Relaxed structures: amorphous Fe54Ni34P12

A learned potential made each cell by melting and quenching, and DFT then relaxed it at 0 K.

A cell of the glass, with its volume free (Fe54Ni34P12), relaxed in r2SCAN:
100
Lattice="10.5055 0 0 0 10.5055 0 0 0 10.5055" pbc="T T T"
Fe 5.767 7.379 0.028
Fe 6.596 4.243 0.064
Fe 1.64 7.53 0.116
Fe 3.475 9.017 0.09
Ni 0.439 3.496 0.228
Fe 7.769 8.792 0.192
Fe 10.358 5.958 0.322
Ni 6.156 1.763 0.502
Fe 9.674 0.09 0.718
Ni 5.56 9.881 0.808
Ni 3.573 1.001 0.913
Fe 8.76 2.363 0.914
Ni 10.06 8.242 0.942
P 8.705 4.63 1.103
P 7.489 0.274 1.324
Fe 2.183 5.138 1.311
Fe 1.639 9.91 1.369
P 2.217 2.642 1.532
Ni 4.474 3.423 1.472
Ni 3.776 7.037 1.52
P 5.545 5.544 1.712
Ni 7.655 6.527 1.671
Fe 0.321 1.769 2.348
Fe 6.914 3.046 2.533
Fe 0.131 4.247 2.474
Fe 1.595 7.794 2.522
Fe 5.868 7.947 2.475
Fe 8.495 8.734 2.618
Ni 5.025 1.385 2.703
Fe 3.844 9.491 2.672
Ni 9.91 6.599 2.784
Ni 8.62 0.961 3.008
Ni 10.502 9.896 3.031
Ni 3.971 5.179 3.126
Ni 8.456 4.636 3.297
Fe 6.488 10.21 3.348
Fe 2.628 1.152 3.485
Ni 2.218 3.507 3.536
P 1.849 5.774 3.512
Ni 6.296 5.837 3.834
Fe 4.983 3.278 4.132
Fe 3.808 7.211 4.307
Fe 1.923 9.391 4.348
Fe 9.399 2.764 4.446
Ni 7.32 8.215 4.494
P 0.47 0.96 4.575
Ni 9.949 8.184 4.626
Fe 6.954 1.685 4.678
P 5.233 8.9 4.689
Fe 0.129 5.038 4.795
Fe 4.525 0.614 4.903
Fe 8.441 6.227 4.944
Fe 8.792 10.384 5.136
Ni 7.307 3.988 5.357
Ni 3.007 4.955 5.355
Fe 1.666 7.209 5.394
Ni 3.371 2.612 5.702
Ni 1.131 3.106 5.808
Fe 5.375 5.18 5.984
Ni 2.083 0.609 6.087
Fe 3.429 8.968 6.238
Ni 5.902 7.518 6.359
Fe 6.603 10.149 6.357
Fe 5.503 2.502 6.545
Fe 8.436 8.371 6.523
Ni 10.132 1.447 6.585
Fe 10.162 6.77 6.609
Fe 9.35 4.033 6.68
Fe 0.417 9.29 6.693
Fe 7.844 1.875 6.976
Ni 1.365 5.202 6.996
Fe 3.565 6.648 7.032
Ni 4.49 0.487 7.271
Fe 7.903 6.071 7.361
Fe 3.686 4.246 7.734
Fe 2.844 1.962 8.035
Fe 6.75 4.022 7.959
Fe 1.607 7.622 8.035
Fe 8.839 10.174 8.064
P 0.838 0.7 8.189
Fe 0.834 3.209 8.272
Fe 4.775 8.715 8.327
Fe 5.629 6.113 8.429
Ni 2.614 9.959 8.394
P 10.158 5.569 8.51
Fe 7.085 8.305 8.466
Ni 6.488 0.278 8.811
Fe 9.545 7.867 8.851
Ni 9.633 1.662 9.199
Fe 4.997 2.779 9.197
P 7.498 2.246 9.296
Fe 1.897 5.35 9.3
Ni 8.939 4.005 9.359
P 3.563 7.013 9.403
P 4.399 0.38 9.507
Ni 0.559 9.492 9.569
Fe 7.901 6.228 9.79
Fe 2.817 3.307 10.004
Ni 1.334 1.27 10.302
Ni 4.291 5.186 10.294

A cell of the glass, with its volume free (Fe54Ni34P12), relaxed in r2SCAN:
100
Lattice="10.5085 0 0 0 10.5085 0 0 0 10.5085" pbc="T T T"
Fe 3.393 5.145 0.013
Ni 7.356 1.478 0.318
Ni 2.497 2.864 0.318
Ni 9.378 10.452 0.348
Fe 6.107 8.271 0.361
P 0.422 6.275 0.544
Ni 8.626 5.46 0.724
Fe 8.613 7.994 0.849
Fe 3.703 0.901 0.911
P 2.022 9.719 0.913
P 5.815 10.504 0.937
P 0.493 3.078 1.176
Ni 5.915 4.519 1.363
P 6.803 6.482 1.438
Fe 4.124 8.977 1.387
P 7.763 3.346 1.489
Fe 2.109 7.489 1.611
Ni 1.164 1.066 1.656
Fe 4.458 6.565 1.681
Fe 1.622 4.913 1.838
Fe 9.295 1.7 2.111
Fe 5.704 2.074 2.157
Fe 3.853 3.794 2.21
Fe 7.672 10.106 2.198
Fe 10.482 9.426 2.281
Ni 10.137 6.513 2.519
Fe 9.509 4.13 2.824
Fe 3.144 1.707 3.138
Fe 6.225 7.989 3.113
Ni 2.378 9.802 3.05
P 2.883 5.958 3.323
Fe 5.224 10.351 3.254
Ni 1.034 2.893 3.366
Fe 7.849 5.987 3.408
Ni 8.777 8.26 3.385
Fe 7.001 3.653 3.675
Fe 3.791 8.1 3.74
Ni 9.242 0.116 3.962
Ni 7.15 1.328 4.034
Fe 5.141 5.644 3.963
Fe 1.182 7.729 3.981
Fe 0.985 0.723 4.277
Fe 2.911 3.925 4.54
Fe 0.858 5.178 4.541
Fe 4.9 2.46 4.595
Fe 9.282 2.325 4.65
Ni 7.213 9.549 4.678
Ni 3.681 0.197 4.897
Ni 9.69 6.701 4.926
Ni 8.899 4.49 5.302
Fe 7.457 7.385 5.406
Fe 3.23 6.507 5.545
P 6.795 5.149 5.557
Fe 9.84 9.077 5.564
Fe 5.146 8.558 5.705
Fe 2.031 9.314 5.694
Ni 0.652 3.12 5.772
Fe 5.915 0.538 5.941
Fe 6.905 2.918 6.106
Ni 8.258 0.744 6.187
Fe 2.764 2.022 6.258
Fe 4.581 4.321 6.254
Fe 1.024 7.09 6.43
Fe 0.121 0.721 6.497
Ni 2.171 4.715 6.816
Ni 5.822 6.579 6.962
Fe 10.383 5.107 7.124
Ni 9.135 7.44 7.132
Ni 7.197 9.197 7.138
Fe 4.115 10.262 7.235
Fe 9.12 2.807 7.293
Ni 4.867 2.083 7.427
Fe 3.154 7.991 7.405
Ni 7.866 5.268 7.565
P 1.967 0.113 7.652
Ni 0.589 8.952 7.921
Fe 0.917 2.467 8.179
Ni 5.787 4.119 8.202
Ni 3.976 5.867 8.161
Fe 7.086 1.693 8.329
Ni 9.245 0.457 8.403
Ni 5.277 8.416 8.513
Fe 3.267 3.633 8.557
Fe 1.76 6.439 8.778
Ni 7.485 7.415 8.897
Ni 3.107 1.353 9.016
P 9.26 4.386 9.041
P 9.224 8.815 9.009
Fe 9.831 6.545 9.184
Fe 5.225 0.324 9.297
Ni 2.945 9.301 9.445
Fe 7.334 9.831 9.623
Fe 0.932 0.43 9.728
Fe 5.872 5.906 9.741
Ni 0.836 4.394 9.808
Ni 7.395 3.763 9.885
Fe 9.557 2.278 9.968
P 3.942 7.386 9.979
Fe 5.031 2.796 10.137
Fe 0.493 8.438 10.405

A cell of the glass, with its volume free (Fe54Ni34P12), relaxed in r2SCAN:
100
Lattice="10.4952 0 0 0 10.4952 0 0 0 10.4952" pbc="T T T"
P 5.444 0.608 0.085
Ni 9.792 2.485 0.062
Fe 5.231 5.414 0.329
Ni 0.018 4.806 0.443
Fe 5.548 2.904 0.58
Fe 7.735 4.358 0.696
Ni 7.308 6.937 0.724
Ni 3.996 9.581 0.84
Fe 6.734 9.376 0.871
Ni 3.199 3.384 1.131
P 1.162 2.664 1.233
Fe 9.371 8.311 1.165
Ni 1.544 9.047 1.407
P 8.278 1.718 1.571
Fe 5.21 7.46 1.616
Fe 0.063 0.669 1.651
Fe 1.099 6.738 1.918
Fe 3.378 5.821 2.132
Fe 2.412 0.675 2.258
Fe 4.786 1.285 2.278
Fe 9.195 6.058 2.256
Fe 9.531 3.556 2.39
Ni 8.444 10.147 2.438
Fe 4.983 4.147 2.566
Ni 1.277 4.449 2.638
P 3.188 8.178 2.609
Fe 6.881 5.588 2.693
Ni 6.975 2.889 2.86
Fe 7.38 8.083 2.976
Ni 5.057 9.35 3.122
Fe 2.819 2.759 3.433
Fe 10.085 8.043 3.458
P 10.468 10.251 3.736
Fe 9.006 1.596 3.804
Fe 6.607 0.477 3.979
Fe 5.058 6.92 4.05
Ni 1.914 9.275 4.104
Fe 2.183 6.717 4.209
P 3.723 4.768 4.346
Ni 10.353 5.699 4.328
Fe 3.713 0.451 4.402
Fe 5.058 2.565 4.425
Fe 8.391 4.258 4.389
P 0.079 3.223 4.484
Ni 1.204 1.297 4.665
Ni 8.654 9.528 4.816
Fe 6.022 4.806 4.87
Fe 7.909 6.652 4.928
Ni 6.415 8.716 5.086
Ni 1.746 4.4 5.255
Fe 7.162 2.483 5.428
Ni 4.021 8.731 5.395
Ni 3.125 2.375 5.779
Ni 9.987 7.638 5.798
Fe 9.425 1.5 6.067
Ni 0.282 9.967 6.082
Fe 3.596 6.076 6.205
Fe 1.855 8.065 6.327
Ni 7.286 0.164 6.411
Fe 5.061 0.954 6.397
Fe 9.687 4.052 6.535
P 0.754 5.978 6.539
Fe 5.849 6.82 6.687
Fe 2.549 10.432 6.743
Fe 7.454 4.868 6.81
Fe 5.008 3.655 6.868
Fe 1.087 2.506 6.957
Fe 7.924 8.322 7.065
P 5.65 9.19 7.149
Ni 2.708 4.264 7.524
Ni 7.62 2.3 7.652
Ni 3.821 8.068 7.746
Ni 9.306 6.372 7.815
Ni 9.12 10.447 7.946
Fe 0.112 8.543 7.995
Ni 3.154 1.866 8.057
P 9.722 2.178 8.371
Fe 2.103 6.641 8.356
Ni 0.579 4.834 8.509
Fe 0.933 0.654 8.564
Ni 4.5 5.846 8.552
Fe 5.435 1.866 8.677
Fe 4.242 10.22 8.696
Ni 7.061 6.263 8.843
Fe 6.345 4.062 8.946
Fe 6.901 10.273 8.877
Fe 8.767 4.151 8.951
Ni 2.219 9.186 9.296
Fe 3.923 3.679 9.39
Fe 8.472 8.359 9.42
Fe 5.656 8.049 9.512
Ni 1.564 2.958 9.559
Ni 7.48 2.047 10.035
P 9.004 6.133 10.076
Fe 0.514 7.2 10.086
P 0.267 9.54 10.199
Fe 8.803 0.114 10.449
Fe 3.058 1.168 10.361
Ni 2.315 5.296 10.416
Fe 3.324 7.388 10.454

A cell of the glass, with its volume free (Fe54Ni34P12), relaxed in r2SCAN:
100
Lattice="10.4952 0 0 0 10.4952 0 0 0 10.4952" pbc="T T T"
Ni 1.473 6.725 0.224
Ni 3.866 7.385 0.192
Ni 0.831 4.367 0.28
Fe 3.253 4.899 0.277
Fe 5.011 2.985 0.466
Fe 5.555 5.546 0.74
Ni 7.212 1.85 0.809
Fe 9.059 3.888 0.964
Fe 8.984 0.15 1.127
Fe 0.159 1.889 1.155
Fe 0.069 8.582 1.154
Fe 6.658 9.961 1.418
P 3.857 1.196 1.611
Fe 4.009 9.409 1.606
Fe 7.777 6.096 1.674
Fe 1.759 0.104 1.81
Fe 2.333 2.924 1.808
Ni 5.885 7.778 1.848
Fe 10.31 6.207 2.087
P 4.035 6.501 2.21
Fe 6.829 3.822 2.321
Fe 2.066 5.435 2.362
Fe 8.462 8.373 2.412
Fe 2.044 8.053 2.52
Fe 4.208 4.125 2.552
Ni 0.306 3.875 2.676
Fe 5.731 1.793 2.808
Fe 8.748 2.104 2.883
P 8.862 4.592 3.243
Fe 10.326 10.279 3.187
P 0.802 1.87 3.408
Ni 5.862 5.785 3.417
Ni 7.757 0.015 3.469
Fe 5.316 10.127 3.596
P 0.03 7.956 3.659
Ni 4.219 7.924 3.808
Fe 3.37 1.709 3.853
Fe 6.655 8.034 4.111
Ni 2.75 9.911 4.084
Ni 8.822 6.54 4.173
Fe 2.129 3.758 4.448
Fe 0.746 5.77 4.467
Ni 5.005 3.527 4.64
Ni 3.532 5.702 4.589
Fe 7.143 1.997 4.78
Ni 9.858 3.213 4.878
Fe 8.857 8.89 4.916
Fe 7.543 4.405 5.021
Fe 9.262 0.777 5.384
Fe 0.715 9.517 5.399
Fe 5.049 1.129 5.577
Fe 1.229 1.343 5.554
P 5.707 5.51 5.585
P 4.45 9.223 5.593
Ni 2.6 7.885 5.718
Fe 6.797 9.694 5.856
Fe 7.676 7.073 6.18
Ni 3.243 2.652 6.282
Fe 10.4 7.427 6.323
Ni 9.496 5.201 6.429
Ni 3.099 0.08 6.536
Ni 1.851 5.504 6.505
Ni 5.225 7.416 6.462
Fe 5.939 3.085 6.791
Fe 8.49 3.01 6.933
Fe 0.648 3.452 6.897
Fe 4.039 4.776 6.902
P 7.491 0.946 7.081
Fe 9.088 9.264 7.411
Fe 9.923 1.09 7.614
P 1.835 7.453 7.702
Fe 1.187 9.629 7.736
Fe 7.051 5.018 7.768
Ni 1.79 1.537 7.938
Fe 5.537 10.371 7.943
Ni 6.946 8.402 8.071
Ni 8.809 6.725 8.193
Ni 3.783 8.481 8.218
Fe 4.252 2.067 8.38
Fe 2.425 3.822 8.649
Fe 0.641 5.632 8.601
Ni 3.143 6.119 8.722
P 3.225 0.007 8.788
Ni 9.277 4.249 8.822
Ni 5.429 6.664 8.849
Fe 6.674 2.29 8.946
Ni 4.963 4.291 9.008
Fe 0.068 8.049 9.138
P 0.57 2.603 9.431
Fe 7.659 10.48 9.414
Ni 9.001 2.02 9.736
Fe 0.124 10.451 9.839
P 7.33 6.517 9.869
Ni 5.716 8.796 10.043
Ni 7.181 4.199 10.193
Fe 5.174 0.621 10.31
Ni 2.518 1.469 10.285
Fe 2.166 9.07 10.298
Ni 9.553 6.173 10.414
Ni 8.37 8.43 10.352
